Relaxed structures: Cmc21 BaZnF4(010) on P4mm BaTiO3(110)

1 cell of BaZnF4(010) on 1 of BaTiO3(110), with [100] along [001]; the film is strained by −2.5% and −4.2% in the plane and +3.8% along its normal. The learned potential PET-MAD placed the film on the substrate, for up to three pairs of terminations. DFT then relaxed up to 6 Å on each side of the interface, with the rest of the substrate held and the rest of the film rigid, and the same atoms of each slab alone.

The interface (13 Ba, 24 F, 21 O, 7 Ti and 6 Zn atoms), relaxed in r2SCAN+rVV10:
71
Lattice="4.0379 0 0 0 5.6231 0 0 0 56" pbc="T T F"
O 1.973 1.396 7.221
Ba 4.036 5.618 8.242
O 3.964 2.929 8.404
Ti 2.059 2.592 8.485
O 1.956 4.353 9.728
O 1.985 1.456 9.892
Ba 0.016 2.79 11.241
Ti 2.103 5.542 11.198
O 3.947 5.612 11.196
O 1.974 1.406 12.623
O 1.974 4.217 12.623
Ba 0.013 0 14.029
Ti 2.087 2.812 14.029
O 3.953 2.812 14.029
O 1.974 1.406 15.435
O 1.974 4.217 15.435
Ti 2.087 0 16.841
O 3.953 0 16.841
Ba 0.013 2.812 16.841
O 1.974 1.406 18.247
O 1.974 4.217 18.247
Ba 0.013 0 19.652
Ti 2.087 2.812 19.652
O 3.953 2.812 19.652
O 1.969 1.445 21.029
O 1.975 4.237 21.105
Ba 0.016 2.826 22.409
O 3.934 0.025 22.475
Ti 2.112 5.585 22.5
O 1.978 1.516 23.758
O 1.935 4.45 24.027
Ti 2.087 2.728 25.074
O 3.944 2.962 25.145
Ba 4.024 0.091 25.702
O 1.947 1.648 26.499
F 3.961 4.011 27.984
F 3.964 1.001 28.476
Ba 1.943 2.455 28.937
Zn 3.961 5.106 29.674
F 1.943 5.131 29.835
F 3.962 3.31 30.617
F 3.96 0.467 31.426
F 1.94 2.31 32.191
Zn 3.96 2.295 32.325
Ba 1.941 5.287 33.196
F 3.96 3.773 33.594
F 3.961 1.151 33.971
F 1.942 3.965 35.486
F 1.941 0.96 35.864
Ba 3.961 2.482 36.247
Zn 1.942 5.115 37.149
F 3.96 5.113 37.291
F 1.942 3.261 38.002
F 1.941 0.452 38.888
F 3.96 2.305 39.603
Zn 1.941 2.303 39.742
Ba 3.96 5.292 40.64
F 1.941 3.773 41.027
F 1.942 1.151 41.404
F 3.961 3.965 42.919
F 3.96 0.96 43.297
Ba 1.942 2.482 43.68
Zn 3.96 5.107 44.561
F 1.941 5.117 44.744
F 3.961 3.308 45.483
F 3.963 0.576 46.211
F 1.943 2.382 47.054
Zn 3.961 2.362 47.282
Ba 1.939 5.332 47.857
F 3.959 3.913 48.436
F 3.962 1.089 48.779

The strained slab of Cmc21 BaZnF4(010) alone (6 Ba, 24 F and 6 Zn atoms), relaxed in r2SCAN+rVV10:
36
Lattice="4.0379 0 0 0 5.6231 0 0 0 34.56" pbc="T T F"
F 3.955 3.887 6.948
F 3.957 1.102 7.275
Ba 1.936 2.51 7.884
Zn 3.957 5.176 8.427
F 1.939 5.193 8.666
F 3.958 3.408 9.526
F 3.959 0.524 10.217
F 1.939 2.316 10.977
Zn 3.958 2.308 11.171
Ba 1.939 5.295 12.002
F 3.959 3.788 12.427
F 3.96 1.166 12.803
F 1.941 3.98 14.319
F 1.941 0.975 14.697
Ba 3.96 2.497 15.08
Zn 1.941 5.13 15.982
F 3.96 5.128 16.123
F 1.941 3.276 16.834
F 1.94 0.467 17.72
F 3.959 2.32 18.436
Zn 1.941 2.318 18.575
Ba 3.959 5.307 19.472
F 1.94 3.788 19.86
F 1.941 1.166 20.236
F 3.96 3.98 21.752
F 3.959 0.975 22.13
Ba 1.941 2.497 22.513
Zn 3.96 5.122 23.393
F 1.94 5.132 23.577
F 3.96 3.323 24.316
F 3.962 0.591 25.043
F 1.942 2.397 25.886
Zn 3.961 2.377 26.115
Ba 1.938 5.348 26.69
F 3.959 3.928 27.268
F 3.961 1.104 27.612
